Relaxed crystal structures

Ca3Al2Te2O12 (P1), relaxed in r2SCAN:
{"group": "P1", "cell": {"a": 5.296, "b": 5.32, "c": 7.538, "alpha": 89.88, "beta": 89.88, "gamma": 90.25}, "sites": [["Ca", "1a", 0.993, 0.035, 0.25], ["Ca", "1a", 0.5014, 0.543, 0.2512], ["Ca", "1a", 0.0047, 0.972, 0.7515], ["Al", "1a", -0.0038, 0.5066, -0.0079], ["Al", "1a", 0.4957, 0.0129, 0.5082], ["Te", "1a", 0.4955, 0.013, -0.0066], ["Te", "1a", -0.0052, 0.5051, 0.5071], ["O", "1a", 0.0617, 0.503, 0.2518], ["O", "1a", 0.4342, 0.9943, 0.2486], ["O", "1a", 0.9275, 0.5157, 0.7513], ["O", "1a", 0.567, 0.0274, 0.7491], ["O", "1a", 0.7185, 0.2864, 0.0471], ["O", "1a", 0.7775, 0.7904, 0.4652], ["O", "1a", 0.2738, 0.7314, 0.9701], ["O", "1a", 0.1981, 0.2098, 0.5237], ["O", "1a", 0.1995, 0.2163, 0.9763], ["O", "1a", 0.2731, 0.7297, 0.5295], ["O", "1a", 0.78, 0.7929, 0.034], ["O", "1a", 0.7172, 0.2836, 0.453]]}

CaAl2O3(TeO3) (R3), relaxed in r2SCAN:
{"group": "R3", "cell": {"a": 5.295, "c": 13.114}, "sites": [["Te", "3a", 0, 0, 0.025], ["Ca", "3a", 0, 0, 0.4954], ["Al", "3a", 0, 0, 0.2426], ["Al", "3a", 0, 0, 0.7247], ["O", "9b", 0.5732, 0.0027, 0.9774], ["O", "9b", 0.9768, 0.4281, 0.4669]]}
